Relaxed structures: amorphous La70Zr30 oxide

A learned potential made each cell by melting and quenching, and DFT then relaxed it at 0 K.

A cell of the glass, with its volume free (La26O61Zr11), relaxed in r2SCAN+rVV10:
98
Lattice="11.4082 0 0 0 11.4082 0 0 0 11.4082" pbc="T T T"
O 0.744 8.33 0.22
La 2.66 10.058 0.214
O 2.254 0.912 0.316
La 4.076 5.462 0.336
La 8.543 5.522 0.343
La 0.698 5.51 0.354
O 5.18 0.147 0.452
Zr 6.391 8.018 0.52
O 10.369 0.868 0.557
La 8.225 1.95 0.685
O 4.043 3.393 1.305
O 7.958 10.935 1.438
O 8.261 8.037 1.636
O 5.798 6.355 1.711
O 2.461 6.463 1.69
O 0.496 3.526 1.799
O 10.64 10.062 1.87
O 10.512 5.935 2.074
O 5.589 9.075 2.074
Zr 5.892 11.114 2.294
O 8.283 4.457 2.378
Zr 10.902 0.612 2.509
O 6.654 1.661 2.567
O 2.678 9.522 2.576
La 0.622 8.176 2.696
Zr 8.846 9.729 2.845
O 9.594 2.159 2.883
La 5.937 3.936 2.909
O 1.338 0.77 3.11
La 2.353 3.074 3.13
Zr 10.379 4.078 3.065
La 3.988 7.497 3.138
La 8.264 6.734 3.66
O 3.919 4.752 3.779
O 7.241 10.372 3.937
O 4.62 11.28 3.885
O 9.959 8.36 3.998
O 9.831 11.193 4.105
Zr 2.628 11.082 4.32
O 0.465 3.759 4.537
La 7.896 1.266 4.598
O 6.532 5.693 4.644
O 1.864 7.044 4.587
O 9.618 5.218 4.689
O 1.225 9.632 4.839
O 2.665 1.607 5.16
O 6.161 2.96 5.327
O 4.287 7.958 5.509
La 4.461 5.421 5.873
La 0.177 5.825 5.875
La 6.043 9.604 5.88
O 9.194 2.437 6.112
Zr 2.319 8.41 6.14
La 10.357 9.63 6.101
La 7.913 4.524 6.242
O 8.081 8.422 6.192
O 3.251 10.541 6.306
La 0.449 2.152 6.545
La 4.578 1.71 6.635
O 6.795 0.301 6.69
O 0.379 7.959 6.833
O 0.409 11.304 6.979
O 3.529 3.712 7.137
O 2.706 6.308 7.289
O 9.594 5.762 7.458
O 6.153 5.596 7.728
O 0.555 4.435 7.773
O 5.991 8.925 8.134
La 8.274 1.546 8.169
O 2.558 8.884 8.237
Zr 2.117 11.039 8.213
O 2.063 1.673 8.377
La 8.1 7.644 8.378
O 10.501 2.369 8.61
Zr 2.442 4.631 8.612
O 8.198 3.893 8.664
O 9.851 9.132 8.7
O 5.929 2.28 8.803
Zr 10.178 4.433 8.943
La 4.384 7.439 8.85
La 0.55 8.04 9.296
Zr 6.278 4.257 9.362
O 3.841 11.262 9.37
O 4.271 4.353 9.701
La 6.039 10.654 9.743
O 0.928 10.585 9.811
O 2.406 6.324 9.965
O 8.192 0.412 10.145
O 10.354 6.202 10.102
O 1.682 3.789 10.381
O 6.475 6.372 10.398
La 0.465 1.808 10.483
O 7.58 8.965 10.537
La 3.971 1.98 10.759
O 4.677 8.607 10.898
La 9.649 10.114 10.941
O 9.874 3.758 10.985
O 6.802 3.774 11.293

A cell of the glass, with its volume free (La26O61Zr11), relaxed in r2SCAN+rVV10:
98
Lattice="11.5517 0 0 0 11.5517 0 0 0 11.5517" pbc="T T T"
La 10.159 5.141 0.024
O 3.573 1.27 0.244
O 0.307 3.399 0.204
O 6.584 7.561 0.576
O 8.091 10.466 0.942
Zr 7.176 3.55 1.074
O 9.325 7.166 1.091
La 1.991 5.025 1.218
O 5.191 3.512 1.314
La 1.153 1.628 1.5
La 4.467 8.57 1.611
O 10.496 0.685 1.775
O 5.362 10.816 1.773
O 9.196 3.725 1.87
O 3.665 6.426 1.924
O 0.118 9.129 1.891
O 7.385 1.669 2.081
O 11.405 5.717 2.307
Zr 7.612 7.057 2.317
O 6.927 5.188 2.413
La 4.579 1.485 2.458
Zr 10.665 7.632 2.667
O 2.779 3.124 2.811
Zr 9.32 1.866 2.915
O 1.854 0.112 3.21
O 6.232 8.2 3.22
O 8.977 8.763 3.209
La 7.263 10.552 3.198
O 11.342 2.729 3.395
La 4.714 4.981 3.419
Zr 10.337 4.573 3.72
La 11.344 10.669 3.717
O 9.088 6.224 3.873
O 3.815 8.82 3.964
O 9.288 0.341 4.309
O 5.19 0.438 4.424
O 11.414 8.277 4.471
O 9.017 3.179 4.649
La 1.654 3.204 4.975
O 2.924 5.172 4.977
La 3.152 10.782 4.956
O 0.03 5.015 5.165
O 5.532 3.522 5.294
O 5.821 6.298 5.305
Zr 5.264 8.262 5.278
O 7.049 9.292 5.53
La 9.124 8.221 5.591
La 1.426 6.823 5.819
La 7.567 4.619 5.895
O 0.779 10.955 6.023
O 2.904 1.347 6.098
La 5.267 1.636 6.533
La 9.754 1.266 6.614
O 3.684 7.592 6.558
O 4.802 9.998 6.652
O 0.347 2.351 6.829
O 8.345 6.514 6.898
La 4.291 5.215 7.032
O 9.34 10.271 6.977
O 10.933 7.423 7.176
Zr 1.522 0.784 7.471
O 7.582 1.675 7.648
O 1.942 5.313 7.628
O 9.307 4.005 7.816
La 7.068 10.403 7.764
O 4.281 3.085 7.932
La 11.406 9.631 8.036
Zr 9.874 5.99 8.145
O 6.597 4.534 8.407
O 11.145 0.53 8.528
O 2.143 10.648 8.526
La 3.913 8.891 8.595
O 1.626 8.054 9.022
O 6.458 8.601 9.145
O 2.253 1.695 9.233
Zr 7.891 3.096 9.186
La 0.291 3.074 9.337
O 4.087 6.459 9.274
O 11.405 5.318 9.411
O 4.811 11.53 9.45
Zr 1.942 6.104 9.479
O 8.969 6.702 9.74
O 8.08 10.991 9.817
La 6.441 6.363 9.897
O 9.607 2.525 10.136
La 4.265 2.981 10.161
O 10.6 9.55 10.255
Zr 2.888 11.536 10.346
O 2.561 4.43 10.552
O 6.661 2.322 10.735
La 10.089 0.281 10.867
La 8.456 8.806 10.917
O 7.809 4.613 11.012
O 3.317 9.616 11.099
La 6.342 0.048 11.281
La 1.029 8.949 11.326
O 1.011 11.509 11.275
O 1.083 6.639 11.403

A cell of the glass, with its volume free (La26O61Zr11), relaxed in r2SCAN+rVV10:
98
Lattice="11.6105 0 0 0 11.6105 0 0 0 11.6105" pbc="T T T"
La 1.777 2.279 0.031
O 0.492 7.392 0.094
O 5.797 6.116 0.23
La 7.999 4.848 0.393
La 8.151 1.286 0.863
O 3.645 3.507 0.987
O 9.833 6.049 0.973
O 3.378 0.669 1.107
O 9.642 2.969 1.238
La 10.918 9.239 1.214
Zr 4.938 1.951 1.369
La 7.225 9.492 1.434
Zr 0.288 5.835 1.504
O 6.694 3.175 1.563
O 9.083 10.98 1.598
O 6.038 0.156 1.66
La 4.326 7.183 1.821
O 0.812 1.704 2.014
O 2.174 5.84 2.351
La 2.013 10.988 2.493
O 7.594 5.536 2.621
O 2.761 8.833 2.641
Zr 10.882 2.669 2.771
O 11.433 7.452 2.788
O 5.839 8.44 3.015
O 8.97 8.846 3.099
O 11.121 4.665 3.17
Zr 6.308 4.22 3.322
O 11.425 10.697 3.257
O 4.848 2.516 3.39
La 2.82 3.916 3.744
O 4.808 5.482 3.725
La 9.361 6.558 3.732
O 9.751 1.387 3.767
Zr 9.381 10.729 3.762
La 1.706 7.534 4.156
O 7.496 11.443 4.185
La 5.209 0.171 4.281
O 0.806 2.729 4.558
O 2.742 11.484 4.663
O 7.203 3.631 4.985
O 1.666 5.399 5.304
La 5.839 7.69 5.285
La 0.289 0.475 5.439
O 7.925 6.953 5.545
O 0.862 9.166 5.682
O 9.837 11.084 5.723
La 8.302 1.434 5.795
Zr 0.065 4.119 5.869
O 5.156 10.053 5.927
O 10.442 5.757 6.012
O 3.791 3.561 6.094
O 3.407 7.636 6.061
O 5.836 1.39 6.183
O 10.445 2.503 6.473
Zr 5.76 3.525 6.522
La 2.796 9.89 6.691
O 5.772 5.567 6.88
La 11.504 7.72 7.134
La 3.239 5.663 7.243
O 1.437 0.265 7.498
O 1.252 3.864 7.469
La 8.289 5.712 7.464
O 7.604 3.096 7.687
Zr 5.889 10.544 7.719
O 6.946 8.882 7.977
O 7.598 0.231 8.149
La 2.958 2.032 8.072
O 9.703 7.932 8.371
O 5.123 3.26 8.524
O 1.207 9.347 8.626
O 4.974 0.504 8.734
O 4.335 9.565 8.714
La 9.896 2.195 8.812
O 1.015 6.417 8.838
O 10.303 4.602 9.013
Zr 6.532 1.838 9.083
La 8.742 9.932 9.304
Zr 0.697 4.415 9.424
O 10.477 11.5 9.435
O 3.939 6.444 9.47
Zr 0.836 11.184 9.479
O 0.361 2.323 9.698
O 2.673 3.727 9.722
O 7.814 6.101 9.8
La 5.865 7.729 9.878
O 2.514 0.648 9.99
O 8.109 2.234 10.336
La 10.145 6.765 10.339
La 2.232 8.057 10.301
La 4.631 4.439 10.619
O 6.717 10.121 10.675
La 4.446 11.013 10.846
O 5.505 1.931 10.979
O 9.222 8.739 11.307
O 1.065 10.269 11.335
O 0.631 4.577 11.498
O 4.258 8.664 11.519

A cell of the glass, with its volume free (La26O61Zr11), relaxed in r2SCAN+rVV10:
98
Lattice="11.5492 0 0 0 11.5492 0 0 0 11.5492" pbc="T T T"
O 9.495 0.195 0.2
O 8.724 6.042 0.184
O 3.91 1.927 0.372
O 0.539 1.763 0.523
O 7.803 3.106 0.471
Zr 9.552 4.2 0.56
La 7.804 10.084 0.781
O 0.253 7.821 0.943
O 11.501 4.96 0.991
O 0.675 10.509 1.062
O 3.441 5.193 1.299
Zr 1.543 6.252 1.336
O 3.874 10.597 1.44
O 6.275 5.564 1.542
Zr 4.709 6.957 1.511
O 9.351 8.233 1.463
La 2.259 0.677 1.675
O 2.867 7.86 1.833
La 5.53 1.001 1.867
Zr 7.858 6.772 1.926
O 6.392 8.18 1.957
La 10.336 1.09 2.162
Zr 11.11 9.288 2.198
O 9.715 3.368 2.462
O 9.521 10.461 2.673
O 5.461 3.079 2.883
O 6.475 10.812 2.945
O 1.6 2.804 3.169
O 1.468 5.677 3.391
La 3.623 4.245 3.527
O 8.663 5.906 3.488
La 4.413 9.633 3.633
O 0.643 0.105 3.689
O 4.329 6.742 3.84
O 3.664 0.598 3.905
La 7.584 3.468 3.913
O 0.159 8.659 3.961
La 11.151 4.329 4.076
O 8.722 1.257 4.151
La 8.094 10.592 4.519
Zr 1.687 1.585 4.767
La 1.693 7.093 5.172
O 6.324 8.412 5.213
O 2.613 9.219 5.214
Zr 0.591 10.208 5.316
O 3.309 2.732 5.454
O 9.255 3.905 5.548
O 6.433 5.199 5.524
Zr 4.735 1.135 5.717
O 6.403 2.159 5.719
Zr 5.195 6.703 5.71
O 0.294 2.665 5.775
La 8.744 6.433 5.827
O 10.265 10.738 5.794
O 5.056 10.658 5.879
O 11.121 6.107 6.041
O 1.668 0.138 6.272
La 9.594 1.485 6.398
O 3.418 5.941 6.507
O 7.794 10.875 6.903
O 0.508 8.993 6.975
Zr 6.347 9.477 7.121
O 8.159 8.245 7.411
O 4.104 1.255 7.612
La 3.012 10.168 7.632
La 2.39 3.124 7.691
La 6.543 3.664 7.706
O 5.535 7.482 7.654
O 8.205 5.394 7.805
La 9.808 9.761 8.019
O 8.539 2.65 8.077
La 10.266 4.318 8.196
O 0.974 4.836 8.542
La 0.69 7.152 8.517
O 5.247 10.179 8.632
O 10.009 0.341 8.673
O 2.673 8.28 8.889
O 1.095 2.087 9.211
La 3.888 6.278 9.201
La 7.462 6.937 9.317
O 10.155 6.49 9.468
O 6.146 2.394 9.638
O 3.485 3.931 9.613
O 5.988 5.228 9.612
La 4.638 0.614 9.924
O 2.475 10.982 9.947
O 11.389 8.97 9.979
La 8.298 1.56 10.193
La 0.176 0.241 10.303
O 10.171 3.387 10.434
O 8.606 8.802 10.426
La 1.402 3.676 10.849
O 1.853 6.391 10.844
Zr 10.202 7.72 11.072
O 4.619 7.505 11.17
La 2.482 9.019 11.26
O 6.527 0.197 11.406
La 5.471 3.861 11.426

A cell of the glass, with its volume free (La26O61Zr11), relaxed in r2SCAN+rVV10:
98
Lattice="11.5743 0 0 0 11.5743 0 0 0 11.5743" pbc="T T T"
O 3.04 11.299 0.008
O 9.001 10.092 0.068
O 7.141 7.749 0.249
La 8.484 2.922 0.512
Zr 5.075 8.055 0.645
O 5.828 10.037 0.613
La 2.257 1.842 0.689
La 0.274 5.032 0.968
Zr 1.985 9.787 0.959
O 10.088 1.158 1.098
O 2.475 5.583 1.1
O 7.23 1.109 1.26
La 4.583 4.486 1.342
O 10.323 7.32 1.292
O 4.476 2.07 1.622
Zr 8.662 11.221 1.705
O 6.921 4.202 1.786
La 8.225 6.269 1.765
O 1.15 11.525 1.96
O 9.843 4.266 2.066
O 0.913 2.702 2.311
O 4.936 6.936 2.253
O 3.545 9.908 2.538
La 5.299 11.49 2.584
O 1.267 8.847 2.72
Zr 11.009 1.319 3.008
O 7.424 10.347 3.012
O 10.17 10.706 3.024
O 0.461 5.97 3.198
La 2.702 6.767 3.259
La 10.734 8.403 3.493
O 9.032 1.42 3.648
Zr 2.058 10.806 3.74
O 9.172 6.613 3.825
La 7.001 2.853 3.892
O 3.545 4.585 3.988
Zr 10.5 4.881 3.951
O 3.427 0.621 4.139
O 0.618 0.555 4.508
La 2.141 2.689 4.457
O 11.316 3.06 4.534
O 6.262 0.781 4.726
O 8.737 3.999 4.703
La 8.401 11.089 5.004
O 1.785 9.825 5.495
O 2.095 6.826 5.661
O 6.331 4.188 5.756
O 10.552 5.5 5.912
O 10.399 9.613 5.896
La 8.091 5.89 6
O 4.681 7.582 5.991
La 4.252 5.248 6.305
O 8.037 8.11 6.353
La 9.96 2.973 6.45
Zr 2.958 8.508 6.479
La 4.679 0.834 6.593
O 2.387 1.685 6.552
O 9.803 0.735 6.735
La 0.402 11.376 6.811
O 4.173 10.104 7.175
O 7.672 10.5 7.279
O 7.282 1.802 7.375
La 0.614 6.128 7.397
La 6.1 8.64 7.549
Zr 9.417 9.002 7.548
O 4.66 3.125 7.582
O 0.191 3.7 7.819
Zr 6.591 3.594 7.937
O 8.595 4.416 7.907
O 6.144 5.85 7.893
O 2.69 5.121 8.159
O 10.59 7.589 8.3
O 2.34 8.149 8.319
Zr 8.442 0.474 8.427
La 2.395 2.712 8.701
O 10.015 10.596 8.82
O 1.265 0.249 8.951
O 4.197 0.774 9.023
O 8.114 8.357 9.298
La 3.2 10.282 9.473
La 10.46 4.039 9.625
O 9.461 1.808 9.685
O 5.413 8.819 9.803
O 7.088 11.535 9.889
O 6.677 3.458 10.012
La 7.059 6.107 10.006
La 2.825 6.28 10.196
O 0.414 5.994 10.326
La 11.14 0.282 10.573
La 10.455 8.055 10.706
Zr 7.163 9.658 10.683
La 5.38 1.568 10.778
O 0.505 2.777 10.809
O 3.59 3.278 10.818
O 8.977 5.267 11.118
O 0.54 9.665 11.135
O 4.987 6.195 11.163
O 3.134 8.384 11.538
